Relaxed surfaces of TaHf3Be4Ge4 (P-3m1)

Miller indices refer to the conventional cell with roughly a = 3.7 Å, c = 14.2 Å. A slab's termination, or an adsorbate's site, needn't be the most stable one. Unless it was free, the lattice is the bulk crystal's, which may come from another functional.

A (01-14) slab (20 Be, 20 Ge, 15 Hf and 5 Ta atoms), relaxed in r2SCAN:
60
Lattice="3.742 0 0 0 19.1944 0 0 0 25.422" pbc="T T F"
Ge 1.871 0.26 7.342
Ge 1.871 10.068 7.33
Be 0 4.902 7.478
Be 0 14.359 7.697
Hf 1.871 3.122 7.986
Ge 1.871 5.983 7.966
Hf 0 8.136 8.045
Ge 1.871 15.456 7.962
Be 0 1.061 8.113
Be 0 10.883 8.065
Hf 0 17.538 8.104
Ta 1.871 12.743 8.215
Ge 0 2.416 9.872
Be 1.871 7.26 9.856
Be 1.871 16.674 9.938
Ge 0 12.065 9.962
Hf 0 5.24 10.219
Hf 1.871 0.33 10.297
Hf 1.871 10.057 10.289
Ta 0 14.79 10.329
Be 1.871 3.192 10.679
Ge 0 8.007 10.726
Be 1.871 12.892 10.713
Ge 0 17.502 10.76
Ge 1.871 4.626 12.285
Ge 1.871 14.286 12.328
Be 0 9.442 12.36
Be 0 18.912 12.408
Hf 0 2.559 12.683
Hf 1.871 7.409 12.711
Hf 0 12.258 12.739
Ta 1.871 17.006 12.711
Be 0 15.099 13.014
Ge 1.871 0.531 13.094
Be 0 5.375 13.062
Ge 1.871 10.191 13.137
Be 1.871 1.925 14.709
Ge 0 6.811 14.696
Be 1.871 11.625 14.743
Ge 0 16.51 14.662
Ta 0 0.027 15.093
Hf 1.871 4.76 15.133
Hf 1.871 14.487 15.125
Hf 0 9.578 15.203
Ge 0 2.753 15.46
Ge 0 12.401 15.55
Be 1.871 17.338 15.484
Be 1.871 7.557 15.566
Ta 1.871 2.074 17.207
Be 0 13.756 17.309
Hf 0 16.474 17.318
Be 0 3.934 17.357
Hf 0 6.682 17.377
Hf 1.871 11.695 17.436
Ge 1.871 8.835 17.456
Ge 1.871 18.556 17.46
Be 0 0.459 17.725
Be 0 9.915 17.944
Ge 1.871 4.749 18.092
Ge 1.871 14.557 18.08

A (10-14) slab (20 Be, 20 Ge, 15 Hf and 5 Ta atoms), relaxed in r2SCAN:
60
Lattice="3.742 0 0 0 19.1944 0 0 0 25.544" pbc="T T F"
Ge 0 5.298 7.381
Be 1.871 0.619 7.547
Ge 0 15.003 7.453
Be 1.871 10.425 7.609
Ge 0 18.798 8.005
Hf 0 2.422 8.075
Hf 1.871 7.204 8.117
Ge 0 9.362 8.083
Be 1.871 4.491 8.154
Hf 0 12.194 8.152
Be 1.871 14.241 8.269
Ta 1.871 16.803 8.255
Ge 1.871 3.168 9.944
Be 0 8.044 9.934
Be 0 17.528 9.924
Ge 1.871 12.864 10.001
Hf 1.871 0.373 10.314
Hf 0 5.232 10.326
Ta 0 14.862 10.348
Hf 1.871 10.082 10.372
Be 0 2.405 10.767
Ge 1.871 7.29 10.79
Ge 1.871 16.834 10.823
Be 0 12.158 10.869
Be 1.871 15.282 12.318
Ge 0 0.969 12.378
Be 1.871 5.834 12.396
Ge 0 10.646 12.402
Hf 1.871 3.032 12.772
Hf 0 7.9 12.775
Ta 1.871 12.629 12.772
Hf 0 17.358 12.769
Be 1.871 0.23 13.148
Ge 0 14.612 13.142
Ge 0 5.094 13.166
Be 1.871 9.975 13.226
Ge 1.871 8.424 14.721
Be 0 13.099 14.675
Be 0 3.659 14.777
Ge 1.871 17.968 14.754
Hf 0 0.831 15.218
Hf 1.871 5.69 15.23
Ta 0 10.395 15.196
Hf 1.871 15.176 15.172
Ge 1.871 12.394 15.543
Ge 1.871 2.895 15.6
Be 0 7.729 15.62
Be 0 17.214 15.61
Ta 1.871 8.454 17.289
Be 1.871 11.017 17.275
Be 1.871 1.572 17.39
Hf 0 13.064 17.392
Hf 1.871 18.053 17.427
Hf 0 3.641 17.469
Ge 0 6.46 17.539
Ge 0 15.896 17.461
Be 1.871 14.833 17.935
Be 1.871 5.445 17.996
Ge 0 10.254 18.091
Ge 0 0.766 18.163

A (01-13) slab (32 Be, 32 Ge, 24 Hf and 8 Ta atoms), relaxed in r2SCAN with the first 38 atoms held:
96
Lattice="3.742 0 0 0 34.346 0 0 0 25.7511" pbc="T T F"
Hf 0 6.519 10.918
Hf 1.871 23.692 10.918
Ge 1.871 4.476 11.011
Ge 0 21.65 11.011
Be 0 13.424 11.418
Be 1.871 30.597 11.418
Hf 1.871 11.338 11.54
Hf 0 28.511 11.54
Be 0 9.252 11.662
Be 1.871 26.425 11.662
Ge 0 1.027 12.069
Ge 1.871 18.2 12.069
Hf 0 16.158 12.161
Hf 1.871 33.331 12.161
Ge 1.871 14.051 12.298
Ge 0 31.224 12.298
Be 1.871 5.625 12.843
Be 0 22.798 12.843
Be 1.871 1.713 12.908
Ta 0 3.669 12.876
Be 0 18.886 12.908
Ta 1.871 20.842 12.876
Ge 0 10.461 13.453
Ge 1.871 27.634 13.453
Hf 1.871 8.354 13.59
Hf 0 25.527 13.59
Ge 0 6.311 13.682
Ge 1.871 23.484 13.682
Be 1.871 15.259 14.089
Be 0 32.432 14.089
Hf 0 13.173 14.211
Hf 1.871 30.346 14.211
Be 1.871 11.087 14.333
Be 0 28.26 14.333
Ge 1.871 2.862 14.74
Ge 0 20.035 14.74
Hf 0 0.819 14.833
Hf 1.871 17.992 14.833
Ge 0 3.616 6.595
Be 1.871 2.507 6.869
Ge 0 6.874 8
Be 0 18.563 7.952
Ge 1.871 23.977 7.961
Ge 1.871 19.795 8.175
Ta 0 1.612 8.299
Hf 1.871 4.797 8.296
Hf 0 21.973 8.394
Be 1.871 11.405 8.75
Be 0 24.674 8.827
Be 0 28.566 8.752
Be 1.871 7.486 8.87
Hf 0 9.579 8.989
Hf 1.871 26.749 8.985
Ge 0 16.488 9.131
Ge 1.871 33.74 9.075
Ge 0 12.373 9.395
Ge 1.871 29.555 9.377
Hf 0 31.672 9.648
Hf 1.871 14.481 9.663
Be 0 3.677 9.977
Be 1.871 20.935 10.123
Be 1.871 17.069 10.213
Be 0 34.255 10.222
Ta 1.871 1.906 10.327
Ta 0 19.068 10.327
Ge 0 25.795 10.749
Ge 1.871 8.622 10.763
Ge 0 15.889 14.988
Ge 1.871 33.063 15.002
Ta 1.871 5.444 15.424
Ta 0 22.605 15.424
Be 0 7.443 15.538
Be 1.871 24.602 15.529
Be 0 3.577 15.628
Be 1.871 20.835 15.774
Hf 0 10.03 16.088
Hf 1.871 27.185 16.104
Ge 1.871 12.139 16.356
Ge 0 29.302 16.374
Ge 1.871 8.023 16.62
Ge 0 25.117 16.676
Hf 1.871 14.933 16.762
Hf 0 32.109 16.766
Be 0 17.025 16.881
Be 1.871 34.184 16.924
Be 0 13.106 17.001
Be 1.871 30.291 16.999
Hf 1.871 2.538 17.357
Hf 0 19.714 17.455
Ta 1.871 22.9 17.452
Ge 0 4.717 17.576
Ge 0 0.535 17.79
Be 1.871 5.949 17.799
Ge 1.871 17.638 17.751
Be 0 22.004 18.882
Ge 1.871 20.895 19.156

A (01-12) slab (16 Be, 16 Ge, 12 Hf and 4 Ta atoms), relaxed in r2SCAN with the first 18 atoms held:
48
Lattice="3.742 0 0 0 15.5693 0 0 0 26.7203" pbc="T T F"
Ge 1.871 3.813 11.932
Ge 0 11.676 11.896
Hf 1.871 13.775 12.123
Hf 0 5.842 12.191
Ge 0 0.234 12.383
Ge 1.871 7.941 12.418
Be 1.871 0.766 13.327
Be 0 8.407 13.393
Ta 0 2.698 13.631
Hf 1.871 10.483 13.631
Be 1.871 4.631 13.934
Be 0 12.559 13.868
Ge 1.871 13.025 14.843
Ge 0 5.162 14.878
Hf 1.871 7.191 15.138
Hf 0 15.124 15.07
Ge 1.871 1.583 15.329
Ge 0 9.29 15.365
Ge 0 3.682 7.205
Be 1.871 2.501 7.444
Be 0 5.865 7.356
Hf 1.871 7.902 7.93
Be 0 9.735 7.929
Ge 1.871 10.594 8.687
Ta 0 1.559 8.774
Ge 1.871 14.75 9.127
Hf 1.871 4.462 9.244
Hf 0 12.618 9.355
Ge 0 6.545 9.454
Be 0 15.062 10.351
Be 1.871 7.073 10.465
Hf 0 9.154 10.614
Ta 1.871 1.405 10.822
Be 0 3.202 10.796
Be 1.871 11.252 10.851
Be 0 2.159 16.329
Ta 1.871 4.022 16.448
Be 1.871 9.741 16.357
Hf 0 11.76 16.62
Be 0 6.005 16.894
Be 1.871 13.873 16.921
Hf 1.871 0.852 17.855
Hf 0 8.532 17.929
Ge 0 14.408 17.933
Ge 1.871 6.416 18.076
Ge 0 2.995 18.423
Ge 1.871 10.56 18.403
Be 1.871 4.213 18.868
